Relaxed surfaces of Ti2O3 (Fddd)

Miller indices refer to the conventional cell with roughly a = 5.8 Å, b = 8.3 Å, c = 17.6 Å. A slab's termination, or an adsorbate's site, needn't be the most stable one. Unless it was free, the lattice is the bulk crystal's, which may come from another functional.

A (010) slab (36 O and 24 Ti atoms, net moment 0.5 μB), relaxed in r2SCAN:
60
Lattice="5.8855 0 0 -2.9428 8.814 0 0 0 24.8874" pbc="T T F"
O 2.044 0.875 7.13
O 2.37 3.532 7.13
O 5.223 0.869 7.217
O -0.809 3.538 7.217
Ti 3.705 5.036 7.444
O -0.955 6.571 7.433
O 2.426 6.65 7.433
Ti -2.234 8.185 7.444
Ti 3.607 2.028 7.509
Ti 0.807 2.379 7.509
Ti 5.205 0.6 9.301
Ti -0.79 3.807 9.301
O 0.622 2.243 9.403
O 3.792 2.164 9.403
O 0.682 5.193 9.401
O 3.677 5.2 9.408
Ti 2.189 6.5 9.359
Ti -0.717 6.72 9.359
O -2.206 8.021 9.408
O 0.789 8.028 9.401
O 2.254 0.806 11.43
O 5.099 0.788 11.403
Ti 0.723 2.076 11.441
Ti 3.691 2.331 11.441
O -0.685 3.619 11.403
O 2.161 3.601 11.43
Ti 0.722 4.986 11.44
O -0.572 6.614 11.427
O 2.043 6.607 11.427
Ti 0.75 8.235 11.44
Ti 2.193 0.579 13.448
Ti 2.221 3.828 13.448
Ti -0.748 6.483 13.446
Ti 2.22 6.737 13.446
O 0.9 2.207 13.46
O 3.515 2.2 13.46
O 0.782 5.213 13.457
O 3.628 5.195 13.484
O -2.157 8.026 13.484
O 0.689 8.008 13.457
O 2.154 0.786 15.486
O 5.148 0.793 15.479
Ti 3.66 2.093 15.529
Ti 0.754 2.313 15.529
O -0.734 3.614 15.479
O 2.26 3.621 15.486
O 2.321 6.571 15.484
O -0.849 6.65 15.484
Ti 3.733 5.007 15.586
Ti -2.262 8.214 15.586
Ti 5.177 0.629 17.444
Ti -0.763 3.778 17.444
Ti 2.136 6.435 17.379
Ti -0.664 6.786 17.379
O 0.517 2.164 17.454
O 3.898 2.243 17.454
O 3.751 5.276 17.67
O -2.28 7.945 17.67
O 0.572 5.282 17.758
O 0.899 7.939 17.758

A (103) slab (60 O and 40 Ti atoms, net moment 4.5 μB), relaxed in r2SCAN:
100
Lattice="8.147 0 0 0 12.475 0 0 0 23.2358" pbc="T T F"
O 3.235 0.956 7.126
O 0.838 7.194 7.126
O 7.145 5.353 7.343
O 5.075 11.59 7.343
Ti 2.858 2.804 7.423
O 1.055 3.293 7.407
O 3.086 5.012 7.428
Ti 1.215 9.042 7.423
O 3.018 9.531 7.407
O 0.987 11.25 7.428
O 7.014 0.812 7.548
O 4.98 2.999 7.484
O 5.206 7.05 7.548
O 7.241 9.236 7.484
Ti 5.119 5.027 7.642
Ti 1.022 5.222 7.604
Ti 7.102 11.265 7.642
Ti 3.052 11.459 7.604
Ti 5.165 1.017 7.69
Ti 7.055 7.254 7.69
O 2.993 3.156 9.409
O 1.081 9.394 9.409
Ti 0.947 3.107 9.486
Ti 5.031 3.216 9.546
O 0.975 5.194 9.481
Ti 3.083 5.214 9.485
Ti 3.127 9.345 9.486
Ti 7.19 9.454 9.546
O 3.099 11.432 9.481
Ti 0.99 11.451 9.485
Ti 7.189 0.869 9.551
O 1.028 1.024 9.595
O 5.13 1.103 9.571
O 5.159 5.182 9.634
Ti 5.031 7.107 9.551
O 3.045 7.261 9.595
O 7.09 7.34 9.571
O 7.062 11.42 9.634
O 7.108 2.969 9.688
O 5.113 9.206 9.688
Ti 1.069 5.075 11.416
Ti 3.005 11.313 11.416
Ti 5.109 0.908 11.603
Ti 1.036 1.124 11.633
O 7.153 1.125 11.57
O 5.142 2.961 11.64
O 0.953 3.084 11.553
O 3.005 5.308 11.596
Ti 7.111 7.145 11.603
Ti 3.038 7.361 11.633
O 5.067 7.363 11.57
O 7.079 9.199 11.64
O 3.12 9.322 11.553
O 1.068 11.545 11.596
O 3.08 0.906 11.665
O 7.193 5.185 11.683
O 0.994 7.144 11.665
O 5.027 11.422 11.683
Ti 7.078 3.194 11.819
Ti 5.142 9.431 11.819
O 1.039 5.301 13.548
O 3.034 11.538 13.548
O 5.102 1.008 13.64
O 2.988 3.087 13.602
O 7.119 7.246 13.64
O 1.085 9.325 13.602
O 1.057 0.929 13.665
Ti 3.116 1.163 13.685
Ti 3.116 5.053 13.689
O 3.017 7.167 13.665
Ti 0.958 7.4 13.685
Ti 0.957 11.291 13.689
Ti 5.064 3.055 13.75
O 7.172 3.075 13.755
O 5.154 5.113 13.826
Ti 7.2 5.162 13.75
O 5.048 9.312 13.755
Ti 7.157 9.293 13.75
Ti 5.02 11.4 13.75
O 7.066 11.35 13.826
Ti 1.092 1.015 15.546
Ti 2.982 7.252 15.546
Ti 7.125 3.048 15.632
Ti 3.028 3.242 15.594
Ti 5.095 9.285 15.632
Ti 1.045 9.48 15.594
O 2.941 1.219 15.688
O 1.133 7.457 15.688
O 5.061 3.257 15.808
O 7.092 4.976 15.829
O 3.167 5.271 15.752
Ti 5.289 5.465 15.813
O 7.16 9.495 15.808
O 5.129 11.214 15.829
O 0.906 11.508 15.752
Ti 6.932 11.703 15.813
O 1.002 2.916 15.892
O 3.072 9.154 15.892
O 7.309 1.076 16.11
O 4.912 7.313 16.11
